Relaxed structures from a DFT study of the reaction Si2H6(g) → SiH3* + SiH3* (dissociative adsorption; the two halves go to the two atoms of one dimer) at whichever two nearby dimer atoms give the lowest path (bare Si and bare Si) on clean Ge(001)-2×1, with its top layer of Si

They can include metastable forms and reference structures, such as a clean host or a free molecule. Learned potentials proposed many of the starting structures, and made any amorphous part.

A slab (Ge96H38Si18), relaxed in r2SCAN+rVV10 with the first 64 atoms held:
152
Lattice="16.001 0 0 0 16.001 0 0 0 27.5" pbc="T T F"
H 2 0.829 6
H 6 0.829 6
H 10.001 0.829 6
H 14.001 0.829 6
H 2 3.171 6
H 6 3.171 6
H 10.001 3.171 6
H 14.001 3.171 6
H 2 4.829 6
H 6 4.829 6
H 10.001 4.829 6
H 14.001 4.829 6
H 2 7.171 6
H 6 7.171 6
H 10.001 7.171 6
H 14.001 7.171 6
H 2 8.83 6
H 6 8.83 6
H 10.001 8.83 6
H 14.001 8.83 6
H 2 11.172 6
H 6 11.172 6
H 10.001 11.172 6
H 14.001 11.172 6
H 2 12.83 6
H 6 12.83 6
H 10.001 12.83 6
H 14.001 12.83 6
H 2 15.172 6
H 6 15.172 6
H 10.001 15.172 6
H 14.001 15.172 6
Ge 2 2 7
Ge 6 2 7
Ge 10.001 2 7
Ge 14.001 2 7
Ge 2 6 7
Ge 6 6 7
Ge 10.001 6 7
Ge 14.001 6 7
Ge 2 10.001 7
Ge 6 10.001 7
Ge 10.001 10.001 7
Ge 14.001 10.001 7
Ge 2 14.001 7
Ge 6 14.001 7
Ge 10.001 14.001 7
Ge 14.001 14.001 7
Ge 0 2 8.414
Ge 4 2 8.414
Ge 8.001 2 8.414
Ge 12.001 2 8.414
Ge 0 6 8.414
Ge 4 6 8.414
Ge 8.001 6 8.414
Ge 12.001 6 8.414
Ge 0 10.001 8.414
Ge 4 10.001 8.414
Ge 8.001 10.001 8.414
Ge 12.001 10.001 8.414
Ge 0 14.001 8.414
Ge 4 14.001 8.414
Ge 8.001 14.001 8.414
Ge 12.001 14.001 8.414
Ge 4.014 0 9.827
Ge 12.013 0 9.827
Ge 15.922 0 9.82
Ge 4.078 4 9.821
Ge 7.987 4.001 9.826
Ge 12.074 4 9.822
Ge 15.986 4.001 9.827
Ge 4.015 8.001 9.828
Ge 7.93 8.002 9.824
Ge 12.018 7.999 9.825
Ge 15.925 8.002 9.823
Ge 4.076 12.001 9.817
Ge 7.989 12.001 9.824
Ge 12.078 12.001 9.816
Ge 15.983 12 9.824
Ge 7.929 15.999 9.824
Ge 1.955 0.001 11.12
Ge 2.043 4.001 11.12
Ge 10.039 3.999 11.124
Ge 1.958 8.003 11.124
Ge 9.968 7.997 11.124
Ge 2.04 11.999 11.112
Ge 10.047 12.001 11.114
Ge 9.963 15.997 11.131
Ge 6.033 12.001 11.347
Ge 5.967 0 11.355
Ge 13.963 -0.001 11.355
Ge 6.036 4.001 11.355
Ge 14.034 4.002 11.355
Ge 5.969 8.003 11.356
Ge 13.965 8.004 11.356
Ge 14.033 12 11.352
Ge 2 2 12.495
Ge 10 2.001 12.498
Ge 2.001 6 12.496
Ge 10 5.997 12.501
Ge 1.999 10.007 12.495
Ge 10.012 10 12.479
Ge 1.991 13.996 12.486
Ge 10.002 13.994 12.495
Ge 6.002 2 12.834
Ge 13.997 2.001 12.832
Ge 6.003 6.002 12.834
Ge 13.996 6.002 12.834
Ge 6.004 10.007 12.83
Ge 13.983 10.004 12.835
Ge 5.998 13.997 12.827
Ge 13.981 13.998 12.83
Ge 0.125 1.898 14.137
Ge 8.128 1.894 14.142
Ge 3.874 2.106 14.139
Ge 11.871 2.101 14.138
Ge 3.875 5.897 14.139
Ge 11.87 5.902 14.143
Ge 0.125 6.105 14.138
Ge 8.127 6.111 14.145
Ge 0.118 9.9 14.132
Ge 8.158 9.915 14.085
Ge 3.874 10.11 14.138
Ge 11.859 10.133 14.15
Ge 3.863 13.896 14.122
Ge 0.114 14.104 14.128
Ge 8.14 14.082 14.106
Ge 11.862 13.867 14.151
Si 2.956 0 14.843
Si 2.961 8.003 14.848
Si 10.96 8.018 14.835
Si 10.97 15.984 14.83
Si 1.039 4.001 14.853
Si 9.038 4.003 14.857
Si 1.022 12.004 14.851
Si 8.988 11.997 15.007
Si 8.739 8.03 15.542
Si 8.752 15.978 15.537
Si 3.263 4.002 15.574
Si 11.26 4 15.566
Si 0.739 8.005 15.564
Si 3.252 12.009 15.569
Si 0.735 15.997 15.562
Si 11.314 12.002 15.679
H 6.208 10.995 16.325
H 5.713 14.637 16.552
H 8.359 12.052 16.684
Si 6.946 11.812 17.312
Si 6.03 13.909 17.804
H 7.287 11.001 18.507
H 4.793 13.672 18.589
H 7.011 14.668 18.615

A slab (Ge96H38Si18), relaxed in r2SCAN+rVV10 with the first 64 atoms held:
152
Lattice="16.001 0 0 0 16.001 0 0 0 27.5" pbc="T T F"
H 2 0.829 6
H 6 0.829 6
H 10.001 0.829 6
H 14.001 0.829 6
H 2 3.171 6
H 6 3.171 6
H 10.001 3.171 6
H 14.001 3.171 6
H 2 4.829 6
H 6 4.829 6
H 10.001 4.829 6
H 14.001 4.829 6
H 2 7.171 6
H 6 7.171 6
H 10.001 7.171 6
H 14.001 7.171 6
H 2 8.83 6
H 6 8.83 6
H 10.001 8.83 6
H 14.001 8.83 6
H 2 11.172 6
H 6 11.172 6
H 10.001 11.172 6
H 14.001 11.172 6
H 2 12.83 6
H 6 12.83 6
H 10.001 12.83 6
H 14.001 12.83 6
H 2 15.172 6
H 6 15.172 6
H 10.001 15.172 6
H 14.001 15.172 6
Ge 2 2 7
Ge 6 2 7
Ge 10.001 2 7
Ge 14.001 2 7
Ge 2 6 7
Ge 6 6 7
Ge 10.001 6 7
Ge 14.001 6 7
Ge 2 10.001 7
Ge 6 10.001 7
Ge 10.001 10.001 7
Ge 14.001 10.001 7
Ge 2 14.001 7
Ge 6 14.001 7
Ge 10.001 14.001 7
Ge 14.001 14.001 7
Ge 0 2 8.414
Ge 4 2 8.414
Ge 8.001 2 8.414
Ge 12.001 2 8.414
Ge 0 6 8.414
Ge 4 6 8.414
Ge 8.001 6 8.414
Ge 12.001 6 8.414
Ge 0 10.001 8.414
Ge 4 10.001 8.414
Ge 8.001 10.001 8.414
Ge 12.001 10.001 8.414
Ge 0 14.001 8.414
Ge 4 14.001 8.414
Ge 8.001 14.001 8.414
Ge 12.001 14.001 8.414
Ge 4.012 -0.001 9.829
Ge 12.012 -0.001 9.83
Ge 15.922 0 9.821
Ge 4.077 4 9.82
Ge 7.987 4.001 9.825
Ge 12.077 4.001 9.821
Ge 15.989 4.001 9.826
Ge 4.011 8.001 9.827
Ge 7.928 8.002 9.823
Ge 12.018 7.999 9.826
Ge 15.925 8.001 9.821
Ge 4.076 12.002 9.817
Ge 7.989 12 9.824
Ge 12.079 12.001 9.817
Ge 15.985 12.002 9.824
Ge 7.928 15.999 9.826
Ge 1.954 0.001 11.123
Ge 2.044 4.004 11.121
Ge 10.041 3.995 11.12
Ge 1.956 8.003 11.124
Ge 9.966 7.995 11.123
Ge 2.041 12.005 11.112
Ge 10.047 11.999 11.115
Ge 9.96 15.991 11.137
Ge 6.033 12.002 11.347
Ge 5.966 -0.001 11.356
Ge 6.035 4 11.353
Ge 14.037 4 11.354
Ge 5.965 8.003 11.352
Ge 13.968 8.005 11.356
Ge 14.035 12.002 11.353
Ge 13.964 15.998 11.358
Ge 2 2.004 12.494
Ge 10.001 2 12.497
Ge 2 6.002 12.499
Ge 10.003 5.993 12.496
Ge 1.993 10.011 12.488
Ge 10.01 9.997 12.479
Ge 1.996 13.998 12.495
Ge 10 13.986 12.505
Ge 6.001 2.001 12.834
Ge 13.999 2.001 12.835
Ge 5.996 6.001 12.829
Ge 14.003 6.002 12.831
Ge 5.997 10.006 12.826
Ge 13.991 10.006 12.835
Ge 5.998 13.997 12.83
Ge 13.987 13.997 12.836
Ge 0.127 1.895 14.14
Ge 8.128 1.897 14.141
Ge 3.872 2.106 14.138
Ge 11.87 2.104 14.14
Ge 3.874 5.895 14.143
Ge 11.876 5.902 14.137
Ge 0.127 6.103 14.143
Ge 8.122 6.107 14.134
Ge 0.124 9.904 14.137
Ge 8.15 9.921 14.081
Ge 3.866 10.115 14.126
Ge 11.865 10.134 14.145
Ge 3.871 13.892 14.136
Ge 0.12 14.101 14.139
Ge 8.135 14.092 14.12
Ge 11.865 13.87 14.153
Si 2.964 8.005 14.845
Si 10.972 8.018 14.826
Si 2.96 15.999 14.847
Si 10.966 15.986 14.834
Si 1.041 3.998 14.855
Si 9.039 4.006 14.853
Si 1.04 12.003 14.859
Si 8.978 11.998 15.014
Si 8.746 8.026 15.523
Si 8.749 15.988 15.547
Si 3.265 3.999 15.581
Si 11.262 4.006 15.566
Si 0.744 8.006 15.567
Si 3.273 12.001 15.584
Si 0.738 15.997 15.573
Si 11.306 12.003 15.665
H 5.77 9.544 16.461
H 8.066 12.025 16.545
Si 6.201 9.805 17.857
H 9.388 10.51 17.905
Si 8.085 11.203 17.876
H 6.576 8.537 18.526
H 5.107 10.476 18.601
H 8.054 12.302 18.871

A slab (Ge96H38Si18), relaxed in r2SCAN+rVV10 with the first 64 atoms held:
152
Lattice="16.001 0 0 0 16.001 0 0 0 27.5" pbc="T T F"
H 2 0.829 6
H 6 0.829 6
H 10.001 0.829 6
H 14.001 0.829 6
H 2 3.171 6
H 6 3.171 6
H 10.001 3.171 6
H 14.001 3.171 6
H 2 4.829 6
H 6 4.829 6
H 10.001 4.829 6
H 14.001 4.829 6
H 2 7.171 6
H 6 7.171 6
H 10.001 7.171 6
H 14.001 7.171 6
H 2 8.83 6
H 6 8.83 6
H 10.001 8.83 6
H 14.001 8.83 6
H 2 11.172 6
H 6 11.172 6
H 10.001 11.172 6
H 14.001 11.172 6
H 2 12.83 6
H 6 12.83 6
H 10.001 12.83 6
H 14.001 12.83 6
H 2 15.172 6
H 6 15.172 6
H 10.001 15.172 6
H 14.001 15.172 6
Ge 2 2 7
Ge 6 2 7
Ge 10.001 2 7
Ge 14.001 2 7
Ge 2 6 7
Ge 6 6 7
Ge 10.001 6 7
Ge 14.001 6 7
Ge 2 10.001 7
Ge 6 10.001 7
Ge 10.001 10.001 7
Ge 14.001 10.001 7
Ge 2 14.001 7
Ge 6 14.001 7
Ge 10.001 14.001 7
Ge 14.001 14.001 7
Ge 0 2 8.414
Ge 4 2 8.414
Ge 8.001 2 8.414
Ge 12.001 2 8.414
Ge 0 6 8.414
Ge 4 6 8.414
Ge 8.001 6 8.414
Ge 12.001 6 8.414
Ge 0 10.001 8.414
Ge 4 10.001 8.414
Ge 8.001 10.001 8.414
Ge 12.001 10.001 8.414
Ge 0 14.001 8.414
Ge 4 14.001 8.414
Ge 8.001 14.001 8.414
Ge 12.001 14.001 8.414
Ge 4.013 0 9.827
Ge 12.012 0 9.828
Ge 15.922 0 9.822
Ge 4.076 4 9.821
Ge 7.986 4.001 9.826
Ge 12.073 4.001 9.822
Ge 15.985 4.001 9.827
Ge 4.015 8 9.826
Ge 7.929 8.002 9.823
Ge 12.02 7.998 9.823
Ge 15.926 8.001 9.821
Ge 4.075 12.001 9.817
Ge 7.989 12.001 9.824
Ge 12.079 12.002 9.816
Ge 15.986 12.001 9.826
Ge 7.928 15.999 9.825
Ge 1.956 -0.001 11.121
Ge 2.042 4.001 11.119
Ge 10.038 4 11.125
Ge 1.958 8.002 11.122
Ge 9.969 7.994 11.119
Ge 2.043 12.003 11.118
Ge 10.048 12.004 11.114
Ge 9.962 15.996 11.133
Ge 6.032 12.003 11.346
Ge 5.966 0 11.355
Ge 6.035 4 11.354
Ge 14.032 4 11.355
Ge 5.967 8.003 11.353
Ge 13.967 8.003 11.354
Ge 14.034 12.001 11.353
Ge 13.963 15.999 11.357
Ge 1.999 2.001 12.492
Ge 9.999 2.001 12.498
Ge 1.999 6.001 12.495
Ge 9.997 5.999 12.502
Ge 2 10.005 12.494
Ge 10.017 9.997 12.471
Ge 1.997 13.999 12.497
Ge 10.001 13.994 12.501
Ge 6 2 12.834
Ge 13.995 2 12.834
Ge 5.999 6.002 12.831
Ge 13.997 6.002 12.832
Ge 6 10.008 12.825
Ge 13.988 10.003 12.832
Ge 5.996 13.997 12.829
Ge 13.982 13.998 12.835
Ge 0.125 1.896 14.136
Ge 8.127 1.894 14.142
Ge 3.871 2.105 14.137
Ge 11.867 2.099 14.14
Ge 3.873 5.896 14.138
Ge 11.87 5.903 14.142
Ge 0.125 6.105 14.138
Ge 8.121 6.111 14.145
Ge 0.121 9.9 14.132
Ge 8.159 9.92 14.067
Ge 3.873 10.11 14.138
Ge 11.863 10.13 14.143
Ge 3.871 13.895 14.14
Ge 0.116 14.105 14.134
Ge 8.135 14.089 14.112
Ge 11.862 13.868 14.157
Si 2.957 -0.001 14.849
Si 2.961 8.002 14.847
Si 10.965 8.019 14.833
Si 10.959 15.983 14.836
Si 1.039 4 14.851
Si 9.036 4.004 14.857
Si 1.029 12.003 14.851
Si 8.985 11.999 14.996
Si 8.737 8.037 15.531
Si 8.74 15.982 15.548
Si 3.262 4 15.574
Si 11.258 4.001 15.566
Si 0.738 8.005 15.565
Si 3.254 12.002 15.577
Si 0.734 15.999 15.567
Si 11.308 11.994 15.67
H 6.277 10.782 16.474
H 8.365 12.017 16.656
Si 7.198 11.374 17.469
H 6.588 12.58 18.08
H 9.649 9.715 18.581
H 7.504 8.606 18.963
Si 8.233 9.894 18.97
H 8.157 10.516 20.317

A slab (Ge96H38Si18), relaxed in r2SCAN+rVV10 with the first 64 atoms held:
152
Lattice="16.001 0 0 0 16.001 0 0 0 27.5" pbc="T T F"
H 2 0.829 6
H 6 0.829 6
H 10.001 0.829 6
H 14.001 0.829 6
H 2 3.171 6
H 6 3.171 6
H 10.001 3.171 6
H 14.001 3.171 6
H 2 4.829 6
H 6 4.829 6
H 10.001 4.829 6
H 14.001 4.829 6
H 2 7.171 6
H 6 7.171 6
H 10.001 7.171 6
H 14.001 7.171 6
H 2 8.83 6
H 6 8.83 6
H 10.001 8.83 6
H 14.001 8.83 6
H 2 11.172 6
H 6 11.172 6
H 10.001 11.172 6
H 14.001 11.172 6
H 2 12.83 6
H 6 12.83 6
H 10.001 12.83 6
H 14.001 12.83 6
H 2 15.172 6
H 6 15.172 6
H 10.001 15.172 6
H 14.001 15.172 6
Ge 2 2 7
Ge 6 2 7
Ge 10.001 2 7
Ge 14.001 2 7
Ge 2 6 7
Ge 6 6 7
Ge 10.001 6 7
Ge 14.001 6 7
Ge 2 10.001 7
Ge 6 10.001 7
Ge 10.001 10.001 7
Ge 14.001 10.001 7
Ge 2 14.001 7
Ge 6 14.001 7
Ge 10.001 14.001 7
Ge 14.001 14.001 7
Ge 0 2 8.414
Ge 4 2 8.414
Ge 8.001 2 8.414
Ge 12.001 2 8.414
Ge 0 6 8.414
Ge 4 6 8.414
Ge 8.001 6 8.414
Ge 12.001 6 8.414
Ge 0 10.001 8.414
Ge 4 10.001 8.414
Ge 8.001 10.001 8.414
Ge 12.001 10.001 8.414
Ge 0 14.001 8.414
Ge 4 14.001 8.414
Ge 8.001 14.001 8.414
Ge 12.001 14.001 8.414
Ge 12.037 0.002 9.819
Ge 15.936 0.001 9.817
Ge 4.059 4.001 9.813
Ge 7.978 4.002 9.822
Ge 12.052 3.999 9.835
Ge 15.968 4 9.833
Ge 4.024 8.002 9.83
Ge 7.946 8.004 9.821
Ge 12.036 7.998 9.812
Ge 15.94 7.999 9.814
Ge 4.061 12 9.816
Ge 7.961 11.999 9.819
Ge 12.041 12.002 9.835
Ge 15.973 12.002 9.831
Ge 4.027 15.999 9.831
Ge 7.958 15.998 9.829
Ge 1.967 0 11.121
Ge 2.03 4.001 11.118
Ge 10.009 4.004 11.147
Ge 1.966 8 11.122
Ge 9.994 8.005 11.104
Ge 2.031 11.999 11.121
Ge 9.989 11.997 11.138
Ge 10.004 15.999 11.132
Ge 6.018 4.003 11.33
Ge 13.987 7.99 11.338
Ge 6.012 11.994 11.345
Ge 13.986 0.011 11.351
Ge 14.014 3.995 11.371
Ge 5.986 8.012 11.355
Ge 14.01 12.007 11.357
Ge 5.993 15.989 11.355
Ge 2.002 2.002 12.491
Ge 10.059 1.994 12.511
Ge 2.001 5.999 12.496
Ge 10.033 6.021 12.482
Ge 2.001 10 12.496
Ge 9.973 9.99 12.479
Ge 2.002 14 12.494
Ge 10.003 14 12.509
Ge 5.982 2.005 12.804
Ge 5.99 5.997 12.807
Ge 13.996 6.006 12.837
Ge 6.013 10.009 12.843
Ge 14.015 9.99 12.806
Ge 6.003 13.986 12.834
Ge 14.004 14.014 12.83
Ge 13.984 1.994 12.858
Ge 0.129 1.898 14.133
Ge 8.099 1.99 14.121
Ge 3.872 2.109 14.136
Ge 3.877 5.895 14.137
Ge 11.852 5.966 14.117
Ge 0.126 6.104 14.139
Ge 8.129 6.061 14.078
Ge 0.127 9.892 14.139
Ge 11.877 9.949 14.074
Ge 3.878 10.107 14.136
Ge 8.162 10.051 14.118
Ge 3.875 13.89 14.137
Ge 0.129 14.11 14.136
Ge 11.884 14.112 14.147
Ge 11.856 1.989 14.182
Ge 8.125 13.876 14.153
Si 9.138 4.023 14.825
Si 10.945 12.017 14.843
Si 9.105 15.948 14.849
Si 2.971 15.999 14.849
Si 1.044 4.001 14.852
Si 2.968 8.002 14.85
Si 1.033 12.001 14.85
Si 8.796 8.033 15.308
Si 11.2 7.982 15.312
Si 11.334 4.003 15.478
Si 8.734 11.963 15.537
Si 0.75 0.004 15.563
Si 11.308 0.025 15.55
Si 3.271 4.003 15.577
Si 0.745 7.997 15.57
Si 3.257 11.998 15.57
H 6.426 8.024 17.378
H 13.541 8.024 17.42
Si 7.908 7.923 17.468
Si 12.058 8.098 17.483
H 8.263 6.623 18.093
H 11.663 9.391 18.103
H 11.543 6.981 18.314
H 8.42 9.03 18.314

A slab (Ge96H38Si18), relaxed in r2SCAN+rVV10 with the first 64 atoms held:
152
Lattice="16.001 0 0 0 16.001 0 0 0 27.5" pbc="T T F"
H 2 0.829 6
H 6 0.829 6
H 10.001 0.829 6
H 14.001 0.829 6
H 2 3.171 6
H 6 3.171 6
H 10.001 3.171 6
H 14.001 3.171 6
H 2 4.829 6
H 6 4.829 6
H 10.001 4.829 6
H 14.001 4.829 6
H 2 7.171 6
H 6 7.171 6
H 10.001 7.171 6
H 14.001 7.171 6
H 2 8.83 6
H 6 8.83 6
H 10.001 8.83 6
H 14.001 8.83 6
H 2 11.172 6
H 6 11.172 6
H 10.001 11.172 6
H 14.001 11.172 6
H 2 12.83 6
H 6 12.83 6
H 10.001 12.83 6
H 14.001 12.83 6
H 2 15.172 6
H 6 15.172 6
H 10.001 15.172 6
H 14.001 15.172 6
Ge 2 2 7
Ge 6 2 7
Ge 10.001 2 7
Ge 14.001 2 7
Ge 2 6 7
Ge 6 6 7
Ge 10.001 6 7
Ge 14.001 6 7
Ge 2 10.001 7
Ge 6 10.001 7
Ge 10.001 10.001 7
Ge 14.001 10.001 7
Ge 2 14.001 7
Ge 6 14.001 7
Ge 10.001 14.001 7
Ge 14.001 14.001 7
Ge 0 2 8.414
Ge 4 2 8.414
Ge 8.001 2 8.414
Ge 12.001 2 8.414
Ge 0 6 8.414
Ge 4 6 8.414
Ge 8.001 6 8.414
Ge 12.001 6 8.414
Ge 0 10.001 8.414
Ge 4 10.001 8.414
Ge 8.001 10.001 8.414
Ge 12.001 10.001 8.414
Ge 0 14.001 8.414
Ge 4 14.001 8.414
Ge 8.001 14.001 8.414
Ge 12.001 14.001 8.414
Ge 4.036 0 9.834
Ge 7.964 0 9.834
Ge 12.051 0 9.812
Ge 15.946 0 9.814
Ge 4.057 4.001 9.814
Ge 7.957 4.002 9.819
Ge 12.038 3.999 9.835
Ge 15.969 3.999 9.833
Ge 4.034 8 9.834
Ge 7.953 8.001 9.828
Ge 12.044 8.001 9.807
Ge 15.948 8 9.811
Ge 4.057 12.001 9.814
Ge 7.957 11.999 9.819
Ge 12.038 12.002 9.834
Ge 15.97 12.002 9.833
Ge 1.974 0 11.12
Ge 10.024 0 11.122
Ge 2.029 4.001 11.123
Ge 9.986 4.002 11.137
Ge 1.972 8 11.12
Ge 10.013 8.001 11.108
Ge 2.029 12.001 11.123
Ge 9.987 12 11.136
Ge 13.997 0.001 11.342
Ge 6.005 4.005 11.342
Ge 13.994 8 11.328
Ge 6.005 11.996 11.343
Ge 5.999 0 11.367
Ge 14.004 3.994 11.361
Ge 5.992 8.001 11.368
Ge 14.004 12.008 11.361
Ge 1.998 1.999 12.494
Ge 10.002 1.994 12.503
Ge 1.997 6.002 12.497
Ge 9.965 6.011 12.481
Ge 1.997 9.999 12.495
Ge 9.967 9.991 12.479
Ge 1.998 14.002 12.496
Ge 10.002 14.007 12.501
Ge 5.996 2.013 12.83
Ge 13.996 1.987 12.837
Ge 6.005 5.99 12.836
Ge 14.008 6.011 12.813
Ge 6.005 10.011 12.837
Ge 14.009 9.99 12.812
Ge 5.997 13.988 12.831
Ge 13.996 14.015 12.836
Ge 0.127 1.892 14.137
Ge 3.87 2.108 14.137
Ge 8.12 2.099 14.138
Ge 3.875 5.896 14.136
Ge 8.146 5.956 14.114
Ge 11.862 6.044 14.081
Ge 0.123 6.108 14.14
Ge 0.124 9.892 14.138
Ge 8.148 10.046 14.112
Ge 11.865 9.955 14.078
Ge 3.873 10.106 14.136
Ge 3.871 13.893 14.139
Ge 8.123 13.9 14.138
Ge 0.124 14.111 14.137
Ge 11.869 14.123 14.15
Ge 11.87 1.878 14.152
Si 10.931 3.973 14.846
Si 1.027 12.002 14.849
Si 10.936 12.026 14.843
Si 2.965 0 14.851
Si 9.034 0 14.863
Si 1.032 4 14.851
Si 2.962 8 14.851
Si 8.729 8.002 15.289
Si 11.135 8.001 15.316
Si 8.717 4.025 15.515
Si 8.725 11.974 15.515
Si 0.742 0 15.573
Si 11.256 0 15.595
Si 3.256 4.004 15.569
Si 0.737 8 15.577
Si 3.249 11.998 15.567
H 13.547 7.948 17.34
H 6.419 8.14 17.414
Si 7.9 8.016 17.476
Si 12.066 8.013 17.459
H 8.251 6.755 18.177
H 11.586 6.838 18.232
H 8.449 9.168 18.236
H 11.687 9.26 18.171

A slab (Ge96H38Si18), relaxed in r2SCAN+rVV10 with the first 64 atoms held:
152
Lattice="16.001 0 0 0 16.001 0 0 0 27.5" pbc="T T F"
H 2 0.829 6
H 6 0.829 6
H 10.001 0.829 6
H 14.001 0.829 6
H 2 3.171 6
H 6 3.171 6
H 10.001 3.171 6
H 14.001 3.171 6
H 2 4.829 6
H 6 4.829 6
H 10.001 4.829 6
H 14.001 4.829 6
H 2 7.171 6
H 6 7.171 6
H 10.001 7.171 6
H 14.001 7.171 6
H 2 8.83 6
H 6 8.83 6
H 10.001 8.83 6
H 14.001 8.83 6
H 2 11.172 6
H 6 11.172 6
H 10.001 11.172 6
H 14.001 11.172 6
H 2 12.83 6
H 6 12.83 6
H 10.001 12.83 6
H 14.001 12.83 6
H 2 15.172 6
H 6 15.172 6
H 10.001 15.172 6
H 14.001 15.172 6
Ge 2 2 7
Ge 6 2 7
Ge 10.001 2 7
Ge 14.001 2 7
Ge 2 6 7
Ge 6 6 7
Ge 10.001 6 7
Ge 14.001 6 7
Ge 2 10.001 7
Ge 6 10.001 7
Ge 10.001 10.001 7
Ge 14.001 10.001 7
Ge 2 14.001 7
Ge 6 14.001 7
Ge 10.001 14.001 7
Ge 14.001 14.001 7
Ge 0 2 8.414
Ge 4 2 8.414
Ge 8.001 2 8.414
Ge 12.001 2 8.414
Ge 0 6 8.414
Ge 4 6 8.414
Ge 8.001 6 8.414
Ge 12.001 6 8.414
Ge 0 10.001 8.414
Ge 4 10.001 8.414
Ge 8.001 10.001 8.414
Ge 12.001 10.001 8.414
Ge 0 14.001 8.414
Ge 4 14.001 8.414
Ge 8.001 14.001 8.414
Ge 12.001 14.001 8.414
Ge 4.016 0 9.828
Ge 7.926 0 9.82
Ge 12.013 -0.001 9.826
Ge 15.925 0 9.82
Ge 4.072 3.999 9.819
Ge 7.988 3.999 9.826
Ge 12.068 4.002 9.827
Ge 15.983 4.001 9.827
Ge 4.012 8 9.825
Ge 7.934 8.001 9.815
Ge 12.024 8 9.819
Ge 15.927 8 9.82
Ge 4.072 12.002 9.819
Ge 7.988 12.002 9.826
Ge 12.068 11.999 9.827
Ge 15.983 12.001 9.828
Ge 1.958 -0.001 11.121
Ge 9.959 -0.001 11.121
Ge 2.04 4 11.12
Ge 10.034 4.002 11.138
Ge 1.958 8 11.124
Ge 9.971 8 11.107
Ge 2.04 12 11.12
Ge 10.034 12 11.137
Ge 6.033 3.992 11.347
Ge 5.973 8 11.341
Ge 6.032 12.008 11.346
Ge 5.97 0 11.357
Ge 13.967 0 11.354
Ge 14.031 4.005 11.358
Ge 13.973 8 11.354
Ge 14.031 11.995 11.358
Ge 2.002 2 12.492
Ge 9.998 1.993 12.501
Ge 2.002 5.999 12.498
Ge 10.037 6.011 12.482
Ge 2.002 10.001 12.496
Ge 10.037 9.99 12.478
Ge 2.003 14 12.495
Ge 9.999 14.008 12.504
Ge 6.006 1.999 12.838
Ge 14.003 2 12.832
Ge 5.994 5.997 12.811
Ge 13.994 6.003 12.837
Ge 5.993 10.003 12.812
Ge 13.994 9.997 12.839
Ge 6.006 14.001 12.837
Ge 14.004 14 12.831
Ge 0.131 1.897 14.136
Ge 3.874 2.103 14.136
Ge 11.877 2.097 14.139
Ge 3.879 5.894 14.138
Ge 8.137 6.04 14.079
Ge 11.853 5.958 14.119
Ge 0.126 6.106 14.138
Ge 0.127 9.896 14.138
Ge 8.138 9.962 14.076
Ge 11.852 10.042 14.116
Ge 3.877 10.107 14.137
Ge 3.876 13.897 14.139
Ge 11.879 13.903 14.142
Ge 0.13 14.104 14.139
Ge 8.132 1.882 14.153
Ge 8.131 14.118 14.154
Si 9.078 3.975 14.845
Si 9.078 12.027 14.845
Si 2.961 -0.001 14.853
Si 10.96 -0.001 14.864
Si 1.044 4.003 14.851
Si 2.97 8.001 14.85
Si 1.044 11.999 14.852
Si 8.855 8.001 15.311
Si 11.26 8.001 15.297
Si 11.287 4.025 15.523
Si 11.288 11.974 15.523
Si 0.738 0 15.572
Si 8.738 0 15.598
Si 3.269 3.998 15.572
Si 0.748 8.001 15.567
Si 3.269 12.002 15.574
H 6.398 8.023 17.268
Si 7.877 8.006 17.432
Si 12.061 8.018 17.494
H 13.546 8.102 17.458
H 8.265 6.786 18.186
H 11.661 6.775 18.202
H 8.292 9.211 18.195
H 11.524 9.191 18.231
